Relaxed structures from a DFT study of the reaction NH2* + H* → NH3(g) (recombinative desorption) at two neighbouring top atoms (Ga-NH2 and Ga-H) on otherwise H-covered GaN(0001), strained by +3.0% in its plane

They can include metastable forms and reference structures, such as a clean host or a free molecule. Learned potentials proposed many of the starting structures, and made any amorphous part.

A slab (B3F9Ga48H19N49), relaxed in r2SCAN+rVV10 with the first 45 atoms held:
128
Lattice="11.3353 0 0 -5.6676 9.8166 0 0 0 25" pbc="T T F"
F 3.201 1.156 6
F 8.734 2.194 6
F -0.599 3.195 6
F -2.467 4.428 6
F 3.067 5.466 6
F 5.068 6.467 6
F 3.201 7.7 6
F -2.601 8.738 6
F -0.599 9.739 6
B 3.778 0 6.457
B -1.889 3.272 6.457
B 3.778 6.544 6.457
H 9.446 0 6.987
H 0.945 1.636 6.987
H 6.612 1.636 6.987
H 3.778 3.272 6.987
H 0.945 4.908 6.987
H 6.612 4.908 6.987
H -1.889 6.544 6.987
H -4.723 8.181 6.987
H 0.945 8.181 6.987
N 3.778 0 7.997
N 9.446 0 7.997
N 0.945 1.636 7.997
N 6.612 1.636 7.997
N -1.889 3.272 7.997
N 3.778 3.272 7.997
N 0.945 4.908 7.997
N 6.612 4.908 7.997
N -1.889 6.544 7.997
N 3.778 6.544 7.997
N -4.723 8.181 7.997
N 0.945 8.181 7.997
Ga 1.889 0 8.622
Ga 7.557 0 8.622
Ga -0.945 1.636 8.622
Ga 4.723 1.636 8.622
Ga 1.889 3.272 8.622
Ga 7.557 3.272 8.622
Ga -0.945 4.908 8.622
Ga 4.723 4.908 8.622
Ga -3.778 6.544 8.622
Ga 1.889 6.544 8.622
Ga -0.945 8.181 8.622
Ga 4.723 8.181 8.622
N 1.883 -0.001 10.567
N -0.942 1.631 10.568
N 4.726 1.641 10.567
N 1.888 3.272 10.555
N 7.552 3.274 10.567
N -0.942 4.915 10.568
N 4.726 4.904 10.568
N -3.778 6.545 10.556
N 1.884 6.545 10.569
N -0.942 8.175 10.567
N 4.727 8.184 10.569
N 1.89 9.814 10.553
Ga 0.945 1.635 11.18
Ga 6.615 1.636 11.174
Ga -1.888 3.274 11.175
Ga 3.777 3.273 11.179
Ga 0.944 4.909 11.18
Ga 6.612 4.91 11.18
Ga -1.889 6.546 11.183
Ga 3.779 6.544 11.178
Ga -4.722 8.181 11.183
Ga 0.943 8.18 11.181
Ga -1.891 9.815 11.174
Ga 3.778 9.815 11.178
N 0.946 1.637 13.117
N 6.621 1.632 13.107
N -1.888 3.275 13.14
N 3.773 3.271 13.117
N 0.946 4.906 13.117
N 6.612 4.913 13.119
N -1.893 6.548 13.121
N 3.779 6.543 13.146
N -4.719 8.18 13.122
N 0.942 8.183 13.12
N -1.892 9.815 13.135
N 3.775 9.813 13.114
Ga 1.864 0.003 13.735
Ga 10.404 1.608 13.721
Ga 4.744 1.654 13.707
Ga 7.528 3.272 13.72
Ga -0.93 4.937 13.725
Ga 4.737 4.879 13.73
Ga 1.858 6.545 13.726
Ga -0.935 8.162 13.736
Ga 4.739 8.206 13.728
Ga 1.884 3.27 13.77
Ga -3.779 6.546 13.775
Ga 1.89 9.815 13.768
N 4.75 1.641 15.648
N 1.882 0.007 15.695
N 10.387 1.625 15.672
N 1.878 3.269 15.684
N 7.549 3.275 15.676
N -0.94 4.92 15.684
N 4.724 4.891 15.696
N 1.878 6.545 15.684
N 7.555 6.544 15.688
N -0.946 8.183 15.695
N 4.728 8.186 15.685
N 1.89 9.814 15.68
Ga -1.888 3.272 15.912
Ga 3.777 6.541 15.923
Ga 3.78 0.023 15.96
Ga 9.418 0 16.399
Ga 6.63 1.613 16.385
Ga 0.948 1.657 16.416
Ga 3.744 3.236 16.359
Ga 0.957 4.887 16.396
Ga 6.628 4.928 16.402
Ga -1.917 6.549 16.406
Ga -4.709 8.16 16.408
Ga 0.956 8.207 16.404
H 9.455 0 17.947
H 6.609 1.66 17.934
H 0.949 4.914 17.948
H 0.836 1.632 17.956
H 6.611 4.881 17.951
H -1.877 6.539 17.954
H 0.947 8.169 17.952
H 6.603 8.187 17.956
N 3.669 2.85 18.166
H 4.537 2.899 18.684
H 2.947 3.312 18.703
